Relaxed structures from a DFT study of gaseous Sc(SH)2; name: bis(sulfanyl)scandium

They can include metastable forms and fragments. An ion may have rearranged or come apart. Learned potentials proposed many of the starting structures.

The neutral form of Sc(SH)2 (2 H, 2 S and 1 Sc atoms, doublet), relaxed in ωB97X-D3(BJ):
5
pbc="F F F"
Sc -0.007 -0.172 -0.177
S 2.37 -0.219 0.099
H 2.124 -1.057 1.131
S -1.887 1.07 -0.985
H -2.599 0.377 -0.068

The cation of Sc(SH)2 (2 H, 2 S and 1 Sc atoms, charge +1, singlet), relaxed in ωB97X-D3(BJ):
5
pbc="F F F"
Sc 0.835 0.37 0.625
S -1.379 0.722 0.173
H -1.449 1.739 1.057
S 1.61 -1.347 -0.654
H 0.384 -1.485 -1.2

The anion of Sc(SH)2 (2 H, 2 S and 1 Sc atoms, charge -1, singlet), relaxed in ωB97X-D3(BJ):
5
pbc="F F F"
Sc 0.096 0.134 -0.177
S 2.419 -0.409 0.161
H 1.758 -1.148 1.099
S -1.925 1.109 -1.055
H -2.348 0.314 -0.028
